Relaxed structures from a DFT study of Zn on Mo's site at the ⟨100⟩ edge dislocation in Mo (Im-3m)

They can include metastable forms and reference structures, such as a clean host or a free molecule. Learned potentials proposed many of the starting structures, and made any amorphous part.

The defect in the dipole's cell (Mo587Zn), relaxed in PBEsol with the first 378 atoms held:
588
Lattice="33.1361 0 0 0.0801 30.9729 2.2131 0 0 8.8525" pbc="T T T"
Mo 2.434 0.115 2.214
Mo 15.677 0.063 2.215
Mo 5.752 0.269 2.214
Mo 12.323 0.321 2.215
Mo 9.05 0.395 2.215
Mo 23.997 1.814 2.214
Mo 20.755 1.873 2.214
Mo 27.247 1.895 2.215
Mo 30.522 2.029 2.214
Mo 17.471 2.063 2.214
Mo 0.67 2.172 2.214
Mo 3.99 2.324 2.214
Mo 14.122 2.3 2.215
Mo 7.349 2.524 2.214
Mo 10.694 2.629 2.215
Mo 22.416 4.029 2.215
Mo 25.617 4.036 2.215
Mo 19.206 4.133 2.215
Mo 28.83 4.128 2.214
Mo 15.973 4.303 2.215
Mo 32.056 4.253 2.214
Mo 2.166 4.386 2.214
Mo 5.458 4.538 2.214
Mo 12.685 4.525 2.216
Mo 8.857 4.796 2.215
Mo 24.039 6.228 2.215
Mo 20.884 6.273 2.215
Mo 27.196 6.273 2.215
Mo 17.724 6.394 2.215
Mo 30.359 6.372 2.214
Mo 0.39 6.494 2.215
Mo 3.573 6.622 2.215
Mo 11.289 6.626 2.218
Mo 14.548 6.554 2.215
Mo 6.757 6.777 2.215
Mo 19.416 8.543 2.215
Mo 22.511 8.459 2.215
Mo 25.614 8.457 2.215
Mo 28.721 8.528 2.214
Mo 31.82 8.642 2.214
Mo 16.344 8.687 2.215
Mo 1.76 8.773 2.214
Mo 13.34 8.846 2.216
Mo 4.787 8.926 2.214
Mo 7.712 9.121 2.216
Mo 10.466 9.086 2.216
Mo 21.018 10.728 2.215
Mo 24.078 10.677 2.214
Mo 27.144 10.715 2.214
Mo 30.202 10.817 2.214
Mo 17.98 10.856 2.215
Mo 0.104 10.951 2.214
Mo 14.979 11.032 2.215
Mo 3.113 11.105 2.214
Mo 12.019 11.245 2.215
Mo 6.087 11.284 2.215
Mo 9.059 11.44 2.216
Mo 31.664 13.139 2.214
Mo 1.531 13.295 2.214
Mo 13.554 13.409 2.215
Mo 4.524 13.46 2.214
Mo 7.526 13.598 2.215
Mo 10.556 13.59 2.215
Mo 33.128 15.487 2.214
Mo 2.993 15.645 2.214
Mo 6.005 15.781 2.215
Mo 9.036 15.83 2.215
Mo 12.066 15.757 2.214
Mo 1.456 17.835 2.215
Mo 4.477 17.969 2.215
Mo 10.555 18.044 2.214
Mo 7.514 18.054 2.215
Mo 2.918 20.157 2.215
Mo 5.977 20.26 2.215
Mo 9.043 20.297 2.214
Mo 1.3 22.333 2.214
Mo 4.4 22.446 2.214
Mo 7.506 22.517 2.214
Mo 10.61 22.515 2.213
Mo 2.761 24.602 2.214
Mo 5.925 24.702 2.214
Mo 9.081 24.747 2.214
Mo 1.064 26.721 2.214
Mo 4.29 26.847 2.214
Mo 7.504 26.938 2.214
Mo 10.705 26.945 2.214
Mo 32.45 28.802 2.214
Mo 2.599 28.945 2.214
Mo 5.874 29.08 2.214
Mo 12.366 29.101 2.214
Mo 9.124 29.161 2.214
Mo 30.687 30.859 2.214
Mo 0.778 0.038 4.427
Mo 4.091 0.192 4.427
Mo 13.983 0.196 4.428
Mo 7.407 0.346 4.428
Mo 10.68 0.395 4.428
Mo 22.375 1.824 4.427
Mo 25.617 1.842 4.427
Mo 19.115 1.961 4.427
Mo 28.881 1.958 4.428
Mo 32.161 2.1 4.427
Mo 2.322 2.247 4.427
Mo 15.801 2.174 4.428
Mo 5.661 2.414 4.427
Mo 12.339 2.514 4.428
Mo 9 2.595 4.428
Mo 24.013 4.018 4.428
Mo 20.811 4.069 4.428
Mo 27.222 4.077 4.428
Mo 17.583 4.215 4.428
Mo 30.44 4.188 4.428
Mo 0.538 4.319 4.428
Mo 14.342 4.405 4.428
Mo 3.791 4.456 4.427
Mo 7.144 4.661 4.428
Mo 10.455 4.899 4.429
Mo 22.459 6.238 4.428
Mo 25.615 6.241 4.428
Mo 19.301 6.326 4.428
Mo 28.774 6.317 4.427
Mo 31.938 6.432 4.428
Mo 16.128 6.475 4.428
Mo 1.97 6.557 4.427
Mo 12.932 6.615 4.43
Mo 5.148 6.69 4.428
Mo 8.415 6.878 4.427
Mo 24.06 8.447 4.428
Mo 20.96 8.493 4.428
Mo 27.167 8.486 4.428
Mo 17.872 8.609 4.428
Mo 30.271 8.582 4.427
Mo 0.225 8.705 4.427
Mo 3.281 8.844 4.428
Mo 14.824 8.769 4.429
Mo 11.86 8.926 4.429
Mo 6.259 9.002 4.428
Mo 9.098 9.301 4.43
Mo 22.546 10.692 4.428
Mo 25.611 10.685 4.427
Mo 19.496 10.786 4.428
Mo 28.675 10.76 4.427
Mo 16.474 10.94 4.428
Mo 31.725 10.88 4.427
Mo 1.613 11.026 4.427
Mo 13.495 11.123 4.428
Mo 4.602 11.191 4.428
Mo 7.555 11.398 4.428
Mo 10.557 11.389 4.429
Mo 30.156 13.068 4.427
Mo 0.031 13.216 4.427
Mo 15.046 13.31 4.428
Mo 3.028 13.378 4.427
Mo 6.022 13.54 4.428
Mo 12.062 13.508 4.428
Mo 9.043 13.622 4.428
Mo 31.628 15.407 4.428
Mo 1.492 15.567 4.427
Mo 4.498 15.715 4.428
Mo 7.518 15.821 4.428
Mo 10.553 15.811 4.428
Mo 33.089 17.759 4.428
Mo 2.965 17.906 4.428
Mo 5.994 18.022 4.428
Mo 12.071 18.002 4.427
Mo 9.035 18.062 4.428
Mo 1.396 20.094 4.428
Mo 4.446 20.214 4.428
Mo 7.51 20.289 4.427
Mo 10.575 20.283 4.427
Mo 2.85 22.392 4.428
Mo 5.954 22.488 4.427
Mo 9.06 22.527 4.427
Mo 1.182 24.542 4.427
Mo 4.346 24.657 4.427
Mo 7.506 24.734 4.427
Mo 10.661 24.736 4.427
Mo 32.583 26.655 4.427
Mo 2.68 26.786 4.427
Mo 5.898 26.898 4.427
Mo 12.31 26.905 4.427
Mo 9.107 26.956 4.427
Mo 0.96 28.874 4.427
Mo 4.24 29.016 4.427
Mo 14.005 29.014 4.428
Mo 7.503 29.132 4.427
Mo 10.745 29.151 4.428
Mo 29.029 30.782 4.428
Mo 32.342 30.936 4.427
Mo 2.434 0.115 6.641
Mo 15.677 0.063 6.641
Mo 5.753 0.269 6.64
Mo 12.323 0.321 6.641
Mo 9.05 0.395 6.641
Mo 23.997 1.814 6.641
Mo 20.755 1.873 6.64
Mo 27.247 1.895 6.641
Mo 30.522 2.029 6.641
Mo 17.471 2.063 6.641
Mo 0.67 2.172 6.641
Mo 3.99 2.324 6.64
Mo 14.122 2.3 6.641
Mo 7.349 2.524 6.641
Mo 10.694 2.629 6.641
Mo 22.416 4.029 6.641
Mo 25.617 4.036 6.641
Mo 19.206 4.133 6.641
Mo 28.83 4.128 6.641
Mo 15.973 4.303 6.641
Mo 32.056 4.253 6.641
Mo 2.166 4.386 6.641
Mo 5.458 4.538 6.64
Mo 12.685 4.525 6.642
Mo 8.857 4.797 6.641
Mo 24.039 6.228 6.641
Mo 20.884 6.273 6.641
Mo 27.196 6.273 6.641
Mo 17.724 6.394 6.641
Mo 30.359 6.372 6.64
Mo 0.39 6.494 6.641
Mo 3.573 6.622 6.641
Mo 11.289 6.626 6.643
Mo 14.548 6.554 6.642
Mo 6.757 6.777 6.641
Mo 19.416 8.543 6.641
Mo 22.511 8.459 6.641
Mo 25.614 8.457 6.641
Mo 28.721 8.528 6.641
Mo 31.82 8.642 6.64
Mo 16.344 8.687 6.642
Mo 1.76 8.773 6.64
Mo 13.34 8.846 6.643
Mo 4.787 8.926 6.641
Mo 7.712 9.121 6.642
Mo 10.466 9.086 6.643
Mo 21.018 10.728 6.641
Mo 24.078 10.677 6.641
Mo 27.144 10.715 6.64
Mo 30.202 10.817 6.64
Mo 17.98 10.856 6.641
Mo 0.104 10.951 6.64
Mo 14.979 11.032 6.641
Mo 3.113 11.105 6.64
Mo 12.019 11.245 6.641
Mo 6.087 11.284 6.641
Mo 9.059 11.44 6.642
Mo 31.664 13.139 6.64
Mo 1.531 13.295 6.64
Mo 13.554 13.409 6.641
Mo 4.524 13.46 6.64
Mo 7.526 13.598 6.641
Mo 10.556 13.59 6.641
Mo 33.128 15.487 6.64
Mo 2.993 15.645 6.641
Mo 6.005 15.781 6.641
Mo 9.036 15.83 6.641
Mo 12.066 15.757 6.641
Mo 1.456 17.835 6.641
Mo 4.477 17.969 6.641
Mo 10.555 18.044 6.64
Mo 7.514 18.054 6.641
Mo 2.918 20.157 6.641
Mo 5.977 20.26 6.641
Mo 9.043 20.297 6.64
Mo 1.3 22.333 6.641
Mo 4.4 22.446 6.641
Mo 7.506 22.517 6.64
Mo 10.61 22.515 6.64
Mo 2.761 24.602 6.641
Mo 5.925 24.702 6.64
Mo 9.081 24.747 6.64
Mo 1.064 26.721 6.64
Mo 4.29 26.847 6.64
Mo 7.504 26.938 6.64
Mo 10.705 26.945 6.64
Mo 32.45 28.802 6.641
Mo 2.599 28.945 6.64
Mo 5.874 29.08 6.64
Mo 12.366 29.101 6.641
Mo 9.124 29.161 6.64
Mo 30.687 30.859 6.641
Mo 0.778 0.038 8.854
Mo 4.091 0.192 8.854
Mo 13.983 0.196 8.854
Mo 7.407 0.346 8.854
Mo 10.68 0.395 8.855
Mo 22.375 1.824 8.854
Mo 25.617 1.842 8.854
Mo 19.115 1.961 8.854
Mo 28.881 1.958 8.855
Mo 32.161 2.1 8.854
Mo 2.322 2.247 8.854
Mo 15.801 2.174 8.855
Mo 5.661 2.414 8.854
Mo 12.339 2.514 8.855
Mo 9 2.595 8.855
Mo 24.013 4.018 8.855
Mo 20.811 4.069 8.854
Mo 27.222 4.077 8.854
Mo 17.583 4.215 8.854
Mo 30.44 4.188 8.854
Mo 0.538 4.319 8.854
Mo 14.341 4.405 8.855
Mo 3.791 4.456 8.854
Mo 7.144 4.661 8.855
Mo 10.456 4.897 8.856
Mo 22.459 6.238 8.855
Mo 25.615 6.241 8.855
Mo 19.301 6.326 8.855
Mo 28.774 6.317 8.854
Mo 31.938 6.432 8.855
Mo 16.128 6.475 8.855
Mo 1.97 6.557 8.854
Mo 12.932 6.615 8.857
Mo 5.148 6.69 8.855
Mo 8.415 6.878 8.854
Mo 24.06 8.447 8.855
Mo 20.96 8.493 8.855
Mo 27.167 8.486 8.854
Mo 17.872 8.609 8.855
Mo 30.271 8.582 8.854
Mo 0.225 8.705 8.854
Mo 3.281 8.844 8.854
Mo 14.824 8.769 8.856
Mo 11.86 8.926 8.856
Mo 6.259 9.002 8.855
Mo 9.098 9.301 8.856
Mo 22.546 10.692 8.854
Mo 25.611 10.685 8.854
Mo 19.496 10.786 8.855
Mo 28.675 10.76 8.854
Mo 16.474 10.94 8.855
Mo 31.725 10.88 8.854
Mo 1.613 11.026 8.854
Mo 13.495 11.123 8.855
Mo 4.602 11.192 8.854
Mo 7.555 11.398 8.854
Mo 10.557 11.389 8.855
Mo 30.156 13.068 8.854
Mo 0.031 13.216 8.854
Mo 15.046 13.31 8.855
Mo 3.028 13.378 8.854
Mo 6.022 13.54 8.855
Mo 12.062 13.508 8.855
Mo 9.043 13.622 8.855
Mo 31.628 15.407 8.854
Mo 1.492 15.567 8.854
Mo 4.498 15.715 8.855
Mo 7.518 15.821 8.855
Mo 10.553 15.811 8.854
Mo 33.089 17.759 8.855
Mo 2.965 17.906 8.854
Mo 5.994 18.022 8.855
Mo 12.071 18.002 8.854
Mo 9.035 18.062 8.854
Mo 1.396 20.094 8.855
Mo 4.446 20.214 8.854
Mo 7.51 20.289 8.854
Mo 10.575 20.283 8.854
Mo 2.85 22.392 8.854
Mo 5.954 22.488 8.854
Mo 9.06 22.527 8.854
Mo 1.182 24.542 8.854
Mo 4.346 24.657 8.854
Mo 7.506 24.734 8.854
Mo 10.661 24.736 8.853
Mo 32.583 26.655 8.854
Mo 2.68 26.786 8.854
Mo 5.898 26.898 8.854
Mo 12.31 26.905 8.854
Mo 9.107 26.956 8.854
Mo 0.96 28.874 8.854
Mo 4.24 29.016 8.854
Mo 14.005 29.014 8.854
Mo 7.503 29.132 8.854
Mo 10.745 29.151 8.854
Mo 29.029 30.782 8.854
Mo 32.342 30.936 8.854
Mo 22.567 12.93 2.214
Mo 25.609 12.923 2.214
Mo 19.54 13.035 2.215
Mo 28.644 13.009 2.214
Mo 16.539 13.212 2.215
Mo 24.088 15.144 2.214
Mo 21.055 15.211 2.214
Mo 27.116 15.2 2.214
Mo 30.127 15.334 2.214
Mo 18.051 15.382 2.214
Mo 15.062 15.582 2.214
Mo 22.567 17.365 2.214
Mo 25.587 17.389 2.214
Mo 28.587 17.524 2.215
Mo 19.566 17.553 2.213
Mo 31.584 17.683 2.215
Mo 16.585 17.762 2.214
Mo 13.583 17.937 2.214
Mo 24.039 19.547 2.213
Mo 21.096 19.682 2.214
Mo 27.003 19.72 2.214
Mo 18.147 19.942 2.214
Mo 29.989 19.875 2.215
Mo 33.01 20.023 2.215
Mo 15.146 20.121 2.214
Mo 12.105 20.247 2.213
Zn 22.603 21.889 2.213
Mo 25.282 21.899 2.213
Mo 19.88 22.12 2.212
Mo 28.287 22.052 2.215
Mo 31.347 22.2 2.214
Mo 16.813 22.283 2.213
Mo 13.716 22.431 2.214
Mo 26.359 24.203 2.214
Mo 29.545 24.349 2.214
Mo 18.597 24.411 2.213
Mo 21.908 24.407 2.211
Mo 32.728 24.477 2.214
Mo 15.41 24.576 2.214
Mo 12.241 24.701 2.214
Mo 24.326 26.184 2.214
Mo 20.453 26.428 2.213
Mo 27.675 26.437 2.215
Mo 30.957 26.585 2.214
Mo 17.162 26.664 2.214
Mo 13.921 26.838 2.214
Mo 22.437 28.34 2.214
Mo 25.785 28.463 2.214
Mo 18.991 28.671 2.214
Mo 29.138 28.651 2.215
Mo 15.65 28.909 2.214
Mo 20.799 30.649 2.214
Mo 24.072 30.58 2.214
Mo 27.371 30.708 2.215
Mo 17.447 30.907 2.214
Mo 24.088 12.913 4.427
Mo 21.051 12.971 4.427
Mo 27.128 12.956 4.428
Mo 18.036 13.115 4.429
Mo 22.57 15.16 4.429
Mo 25.605 15.162 4.425
Mo 19.551 15.291 4.425
Mo 28.622 15.266 4.427
Mo 16.558 15.486 4.428
Mo 13.567 15.676 4.428
Mo 21.059 17.45 4.429
Mo 24.079 17.354 4.428
Mo 27.09 17.452 4.424
Mo 30.086 17.603 4.428
Mo 18.077 17.661 4.425
Mo 15.086 17.856 4.426
Mo 22.558 19.567 4.418
Mo 25.54 19.607 4.43
Mo 19.625 19.837 4.43
Mo 28.501 19.793 4.424
Mo 16.65 20.035 4.423
Mo 31.5 19.95 4.427
Mo 13.627 20.19 4.427
Mo 23.957 21.727 4.413
Mo 26.817 21.984 4.415
Mo 29.823 22.13 4.424
Mo 18.315 22.203 4.417
Mo 32.89 22.267 4.427
Mo 15.258 22.365 4.423
Mo 12.164 22.482 4.426
Mo 24.735 24.119 4.447
Mo 20.216 24.349 4.429
Mo 27.975 24.281 4.427
Mo 31.15 24.413 4.428
Mo 17.005 24.494 4.424
Mo 13.825 24.647 4.427
Mo 22.686 26.06 4.408
Mo 26.001 26.325 4.43
Mo 29.334 26.516 4.427
Mo 18.788 26.558 4.428
Mo 15.544 26.756 4.427
Mo 20.783 28.448 4.42
Mo 24.128 28.38 4.425
Mo 27.469 28.565 4.428
Mo 30.802 28.728 4.427
Mo 17.322 28.797 4.429
Mo 22.44 30.577 4.426
Mo 25.715 30.631 4.429
Mo 19.138 30.776 4.429
Mo 21.265 22.013 4.454
Mo 22.568 12.928 6.641
Mo 25.609 12.924 6.64
Mo 19.541 13.037 6.641
Mo 28.645 13.007 6.64
Mo 16.538 13.21 6.641
Mo 24.087 15.145 6.64
Mo 21.056 15.211 6.64
Mo 27.115 15.204 6.64
Mo 30.126 15.334 6.641
Mo 18.054 15.387 6.641
Mo 15.066 15.582 6.64
Mo 22.567 17.388 6.64
Mo 25.591 17.39 6.64
Mo 28.589 17.525 6.641
Mo 19.564 17.554 6.64
Mo 31.585 17.682 6.641
Mo 16.581 17.763 6.64
Mo 13.581 17.936 6.64
Mo 24.056 19.549 6.64
Mo 21.091 19.703 6.64
Mo 27.018 19.707 6.64
Mo 18.142 19.941 6.64
Mo 29.996 19.874 6.641
Mo 33.012 20.023 6.641
Mo 15.143 20.119 6.64
Mo 12.104 20.247 6.64
Mo 22.633 21.825 6.638
Mo 25.391 21.865 6.64
Mo 28.319 22.05 6.641
Mo 19.763 22.121 6.638
Mo 31.351 22.199 6.641
Mo 16.779 22.285 6.639
Mo 13.711 22.432 6.64
Mo 26.371 24.201 6.64
Mo 21.853 24.329 6.638
Mo 29.547 24.348 6.641
Mo 18.585 24.415 6.639
Mo 32.729 24.477 6.64
Mo 15.406 24.578 6.64
Mo 12.24 24.701 6.64
Mo 24.264 26.189 6.64
Mo 20.464 26.436 6.639
Mo 27.675 26.44 6.641
Mo 30.959 26.586 6.641
Mo 17.155 26.666 6.64
Mo 13.919 26.84 6.64
Mo 22.43 28.344 6.64
Mo 25.776 28.456 6.641
Mo 19.005 28.665 6.64
Mo 29.137 28.651 6.641
Mo 15.654 28.908 6.641
Mo 20.799 30.647 6.64
Mo 24.071 30.58 6.64
Mo 27.37 30.707 6.641
Mo 17.446 30.908 6.64
Mo 19.625 19.836 8.849
Mo 21.265 22.013 8.822
Mo 24.736 24.119 8.836
Mo 20.216 24.349 8.848
Mo 24.088 12.913 8.854
Mo 21.051 12.971 8.854
Mo 27.128 12.956 8.852
Mo 18.036 13.115 8.853
Mo 22.57 15.16 8.852
Mo 25.605 15.161 8.856
Mo 19.552 15.291 8.856
Mo 28.622 15.266 8.853
Mo 16.558 15.486 8.853
Mo 13.567 15.677 8.853
Mo 21.059 17.45 8.85
Mo 24.078 17.354 8.852
Mo 27.09 17.452 8.856
Mo 30.087 17.603 8.854
Mo 18.077 17.661 8.855
Mo 15.086 17.856 8.854
Mo 22.558 19.567 8.861
Mo 25.54 19.607 8.851
Mo 28.501 19.793 8.858
Mo 16.65 20.035 8.856
Mo 31.5 19.95 8.855
Mo 13.627 20.19 8.853
Mo 23.955 21.729 8.866
Mo 26.816 21.984 8.865
Mo 29.823 22.13 8.857
Mo 18.315 22.203 8.862
Mo 32.89 22.267 8.855
Mo 15.258 22.364 8.856
Mo 12.164 22.482 8.854
Mo 27.975 24.281 8.853
Mo 31.151 24.413 8.853
Mo 17.005 24.494 8.857
Mo 13.826 24.647 8.853
Mo 22.687 26.06 8.87
Mo 26.001 26.326 8.851
Mo 29.334 26.516 8.854
Mo 18.788 26.558 8.852
Mo 15.544 26.756 8.854
Mo 20.783 28.447 8.859
Mo 24.128 28.38 8.855
Mo 27.469 28.565 8.855
Mo 30.802 28.727 8.855
Mo 17.322 28.796 8.851
Mo 22.44 30.577 8.854
Mo 25.715 30.631 8.852
Mo 19.139 30.776 8.852
